Relaxed surfaces of BAs3O6 (P21)

Miller indices refer to the conventional cell with roughly a = 5.2 Å, b = 12.7 Å, c = 4.6 Å, beta = 87.9°. A slab's termination, or an adsorbate's site, needn't be the most stable one. Unless it was free, the lattice is the bulk crystal's, which may come from another functional.

A (010) slab (6 As, 2 B and 12 O atoms), relaxed in r2SCAN with the first 10 atoms held:
20
Lattice="4.6379 0 0 0.3361 5.3231 0 0 0 23.9469" pbc="T T F"
O 3.579 1.665 9.152
O 3.202 4.212 10.146
As 1.489 4.732 10.08
O 0.887 3.07 10.379
As 3.805 2.603 10.647
O 4.44 3.97 13.3
O 2.284 4.87 13.439
As 1.41 3.333 13.754
B 3.61 4.94 13.816
O 3.703 0.612 14.655
O 0.561 1.35 6.965
O 2.708 0.409 7.123
As 3.577 1.955 7.368
B 1.377 0.372 7.472
O 1.262 4.702 8.315
O 1.404 3.677 15.534
As 3.483 0.601 16.425
O 1.767 1.112 16.523
O 4.081 2.262 16.726
As 1.16 2.73 16.998

A (100) slab (12 As, 4 B and 24 O atoms), relaxed in r2SCAN with the first 12 atoms held:
40
Lattice="4.6379 0 0 0 12.7195 0 0 0 24.6434" pbc="T T F"
O 2.108 8.024 10.772
O 0.87 4.87 11.013
O 3.915 2.658 11.325
As 3.9 4.416 11.651
O 4.423 7.791 11.913
As 4.141 1.163 12.263
As 1.505 7.523 12.38
O 1.223 1.431 12.73
As 1.746 10.776 12.993
O 1.731 9.018 13.318
O 0.138 11.23 13.63
O 3.538 1.664 13.872
As 2.537 10.554 6.537
O 0.958 10.924 6.686
As 3.986 0.283 7.748
O 0.948 1.002 7.77
O 2.996 10.069 8.198
O 3.271 1.671 8.587
O 1.312 3.368 9.163
B 3.732 10.638 9.218
O 4.12 11.954 9.213
As 1.65 1.633 9.325
B 1.71 4.307 10.079
O 3.024 4.734 10.124
As 3.821 8.083 10.249
O 4.038 9.881 10.316
O 1.608 3.521 14.328
As 1.826 1.723 14.395
O 2.622 11.093 14.519
B 3.936 10.667 14.564
As 3.996 7.993 15.318
B 1.914 4.279 15.426
O 1.526 5.594 15.431
O 4.334 9.728 15.48
O 2.375 8.031 16.057
O 2.65 3.709 16.446
As 1.66 6.643 16.895
O 0.06 7.362 16.874
O 0.05 4.564 17.958
As 3.109 4.194 18.107

A (101) slab (18 As, 6 B and 36 O atoms), relaxed in r2SCAN with the first 20 atoms held:
60
Lattice="6.8441 0 0 0 12.7195 0 0 0 24.2557" pbc="T T F"
O 2.974 10.061 10.547
As 3.237 8.303 10.74
O 6.794 9.204 10.667
As 6.673 10.989 10.849
O 3.112 4.928 11.312
As 3.562 11.556 11.312
O 6.282 1.629 11.555
O 1.731 7.849 11.59
B 0.455 8.365 11.626
O 5.192 11.055 11.854
O 0.764 4.695 12.401
B 5.502 2.006 12.63
O 4.226 1.489 12.665
O 6.519 7.989 12.701
As 2.394 5.197 12.943
O 2.844 11.288 12.944
As 6.128 4.629 13.406
As 2.719 1.943 13.516
O 6.007 2.844 13.589
O 2.982 3.702 13.708
As 5.65 7.473 6.935
O 3.948 8.018 6.963
As 2.389 11.619 7.54
O 3.481 10.18 7.821
As 6.175 10.57 7.772
O 5.83 6.04 8.006
B 3.38 8.792 7.969
O 6.216 8.789 8.034
O 1.046 10.793 8.291
O 2.716 0.198 8.795
O 3.852 4.546 8.87
O 2.823 8.09 9.009
O 0.631 1.279 9.177
B 2.007 1.306 9.295
O 5.644 11.14 9.363
O 6.285 3.715 9.633
As 5.335 5.271 9.569
As 5.924 1.94 9.783
As 2.382 4.198 9.795
O 2.706 2.353 9.866
O 3.251 8.713 14.39
As 0.033 8.3 14.473
As 3.574 10.558 14.461
O 6.516 10.075 14.623
As 0.621 11.631 14.687
O 0.312 4.78 14.893
B 3.949 7.666 14.961
O 5.325 7.639 15.078
O 3.133 1.731 15.246
O 2.104 10.906 15.386
O 3.241 6.557 15.46
O 4.91 4.433 15.965
O 6.584 2.429 16.221
B 2.576 2.432 16.287
O 0.126 12.4 16.25
O 2.475 3.82 16.435
As 6.625 4.211 16.484
As 3.568 5.26 16.715
As 0.306 1.113 17.321
O 2.009 1.658 17.293

A (011) slab (18 As, 6 B and 36 O atoms), relaxed in r2SCAN with the first 22 atoms held:
60
Lattice="5.3337 0 0 -0.2922 13.5355 0 0 0 26.7719" pbc="T T F"
O 0.913 5.016 11.133
O 2.798 1.702 11.29
As 2.503 5.046 11.968
As 3.707 11.787 12.044
O 4.697 7.804 12.438
O 2.179 6.686 12.603
O 4.031 13.451 12.611
O -0.037 11.226 12.664
As 3.373 1.377 12.967
As 3.13 8.034 13.27
O 1.969 4.057 13.359
O 1.805 0.666 13.456
B 0.116 11.129 14.033
O 0.033 5.151 14.315
B 1.053 4.238 14.371
O 4.534 10.34 14.692
O 1.136 11.792 14.663
O 3.704 7.205 14.764
As 1.394 0.008 15.07
As 0.067 6.754 15.129
O 1.206 3.433 15.482
O 3.091 0.119 15.639
O 4.609 2.535 7.555
O 3.001 4.526 7.593
As 1.624 5.631 7.66
O 3.739 8.197 7.714
As 0.536 1.273 7.767
O 4.86 0.107 8.7
O 0.26 4.751 8.722
As 4.058 3.689 8.783
As 2.667 8.825 8.759
O 1.456 2.031 9.095
O 1.804 6.351 9.26
B 4.935 13.007 9.867
B 0.613 5.735 9.954
O 4.833 6.604 10.082
O 4.158 11.977 10.321
O 3.44 8.841 10.37
O 0.696 13.425 10.583
As 5.089 8.209 10.749
As 1.094 1.652 10.837
As 2.803 3.963 16.261
As 4.087 10.142 16.409
O 4.933 6.009 16.69
O -0.002 8.93 16.887
O 4.962 11.539 17.132
O 2.993 2.562 17.339
As 3.068 13.499 17.426
O 2.155 5.043 17.54
O 2.27 11.902 17.654
O 1.839 0.732 18.121
B 1.955 2.093 18.126
B 0.637 8.829 18.113
As 4.583 6.579 18.314
As 0.748 11.637 18.548
O 0.744 7.584 18.656
O 1.09 9.906 18.815
O 1.152 2.873 18.885
O 5.187 5.113 19.111
As 1.558 4.608 19.176
